Relaxed point defects in Rb2HfI6 (Fm-3m)

Each is one defect in a periodic cell, named by the atoms that it adds and removes. Nearby atoms may have rearranged, and its site needn't be the most stable one. Unless it was free, the lattice is the bulk crystal's, which may come from another functional.

One interstitial H atom (HHf6I36Rb12, charge +1), loosely relaxed in r2SCAN+rVV10:
55
Lattice="11.4669 -5.7335 5.7335 11.4669 5.7335 -5.7335 5.7335 11.4669 5.7335" pbc="T T T"
I 11.605 5.756 -2.877
Rb 14.315 8.851 -2.732
I 19.917 5.733 -0.23
I 11.453 2.809 -0.016
I 5.724 2.909 0
I 17.133 2.915 -0.018
I 8.582 5.714 -0.048
I 11.473 8.646 -0.019
I 17.144 8.572 -0.033
I 14.278 11.526 0.017
I 8.601 0.006 0.058
Hf 22.767 -0.003 0.091
I 14.294 5.749 0.077
Hf 17.091 5.747 0.051
I 17.19 14.383 0.11
H 3.768 0.004 1.413
Rb 8.674 8.422 2.742
Rb 14.379 -2.711 2.761
I 5.506 0.015 2.833
Rb 8.64 2.928 2.845
I 5.767 5.763 2.838
I 17.23 5.754 2.84
Rb 20.072 8.615 2.849
I 11.43 11.462 2.825
I 11.49 -0.006 2.853
I 17.217 0.048 2.892
Rb 14.304 2.848 2.902
Rb 20.047 2.931 2.915
I 11.5 5.71 2.918
I 22.885 5.764 2.873
Rb 14.3 8.62 2.908
I 17.151 11.388 2.92
I 22.9 11.442 2.856
Rb 14.277 14.225 2.948
Rb 20.017 14.089 2.976
I 14.366 -0.011 5.729
Hf 17.203 0.013 5.729
I 11.443 2.884 5.736
I 8.623 5.733 5.73
I 20.078 5.742 5.686
Hf 22.9 5.754 5.723
I 11.457 8.562 5.731
I 22.903 8.584 5.739
I 8.653 11.467 5.66
I 25.769 11.467 5.683
I 11.429 -2.919 5.792
I 17.192 2.85 5.764
Hf 11.465 5.717 5.756
I 14.308 5.707 5.837
I 17.171 8.601 5.791
Hf 17.173 11.436 5.76
I 20.015 11.436 5.751
Rb 14.284 2.782 8.539
Rb 14.292 8.647 8.514
I 17.503 5.707 8.761

One interstitial H atom (HHf6I36Rb12, charge -1), loosely relaxed in r2SCAN+rVV10:
55
Lattice="11.4669 -5.7335 5.7335 11.4669 5.7335 -5.7335 5.7335 11.4669 5.7335" pbc="T T T"
I 11.429 5.777 -2.978
Rb 8.724 2.876 -2.875
Rb 14.323 8.469 -2.883
I 8.645 -0.012 0.018
Hf 11.482 -0.004 0.003
I 11.454 2.83 0.029
I 5.697 2.909 0.032
I 17.229 2.889 0.04
I 8.555 5.707 -0.045
I 14.37 5.693 -0.015
Hf 17.203 5.712 -0.004
I 20.034 5.735 0.03
I 11.499 8.64 -0.041
I 17.196 8.556 -0.034
I 14.289 11.509 0.023
I 17.162 14.445 -0.045
I 19.927 -0.247 0.257
Rb 19.885 14.506 2.693
I 11.501 -0.019 2.836
Rb 20.175 2.762 2.835
Rb 8.577 2.886 2.848
I 5.773 5.773 2.826
I 17.153 5.782 2.822
Rb 14.311 8.62 2.848
I 11.432 11.43 2.826
I 22.966 11.426 2.842
I 17.07 -0.076 2.905
I 5.76 -0.029 2.902
Rb 14.355 2.848 2.882
I 11.456 5.774 2.908
I 23.019 5.861 2.903
Rb 20.089 8.588 2.886
I 17.182 11.455 2.901
Rb 8.684 -2.958 2.957
Rb 14.298 -2.973 2.975
Rb 8.584 8.623 2.997
H 10.206 -4.476 4.49
Hf 11.242 -5.523 5.524
I 17.293 2.833 5.617
I 20.106 5.649 5.61
Hf 17.19 0.012 5.725
I 11.417 2.91 5.68
I 14.298 5.705 5.728
Hf 22.924 5.742 5.723
I 17.232 8.629 5.739
I 8.479 11.502 5.697
I 20.032 11.52 5.678
I 14.372 0.128 5.826
Hf 11.467 5.738 5.752
I 8.634 5.753 5.778
I 11.497 8.565 5.767
I 22.809 8.561 5.819
I 11.701 -2.737 5.966
I 17.43 5.512 8.468
Rb 14.438 2.902 8.706

One interstitial H atom (HHf6I36Rb12, atomic moments summing to 0.7 μB), loosely relaxed in r2SCAN+rVV10:
55
Lattice="11.4669 -5.7335 5.7335 11.4669 5.7335 -5.7335 5.7335 11.4669 5.7335" pbc="T T T"
Rb 14.264 2.916 -2.917
I 11.458 5.745 -2.91
Rb 8.635 2.835 -2.835
Rb 14.355 8.556 -2.848
I 8.631 0.007 0.001
Hf 11.479 0.007 -0.007
I 11.456 2.845 0.013
I 5.73 2.892 0.014
I 17.222 2.9 0.012
Hf 5.74 5.729 0.008
I 8.573 5.726 -0.021
I 14.357 5.71 -0.003
Hf 17.194 5.732 0.003
I 20.029 5.742 0.002
I 11.483 8.627 -0.025
I 17.184 8.575 -0.02
Hf 11.472 11.461 0.004
I 14.305 11.475 -0.001
I 17.189 14.375 -0.032
I 20.012 -0.078 0.085
Rb 8.515 -2.775 2.775
I 11.493 -0.013 2.829
I 5.755 5.745 2.841
I 17.191 5.755 2.836
I 11.472 11.439 2.842
I 22.963 11.438 2.836
Rb 14.368 -2.884 2.884
I 5.726 -0.001 2.894
I 17.165 -0.006 2.905
Rb 8.597 2.878 2.864
Rb 14.34 2.865 2.867
Rb 20.08 2.865 2.902
I 11.449 5.773 2.894
I 22.93 5.778 2.901
Rb 8.618 8.586 2.912
Rb 14.33 8.603 2.855
Rb 20.072 8.601 2.87
I 17.184 11.475 2.888
H 10.296 -4.635 4.654
Hf 11.431 -5.7 5.701
I 17.207 2.831 5.713
I 11.459 2.895 5.702
Hf 11.461 5.728 5.736
I 14.296 5.732 5.724
I 20.103 5.726 5.719
I 11.457 8.57 5.748
I 17.214 8.64 5.723
I 8.555 11.479 5.718
I 20.039 11.491 5.703
I 11.537 -2.821 5.802
I 14.372 0.028 5.757
I 8.624 5.738 5.759
I 22.908 8.564 5.76
Rb 14.348 2.835 8.604
I 17.261 5.687 8.555
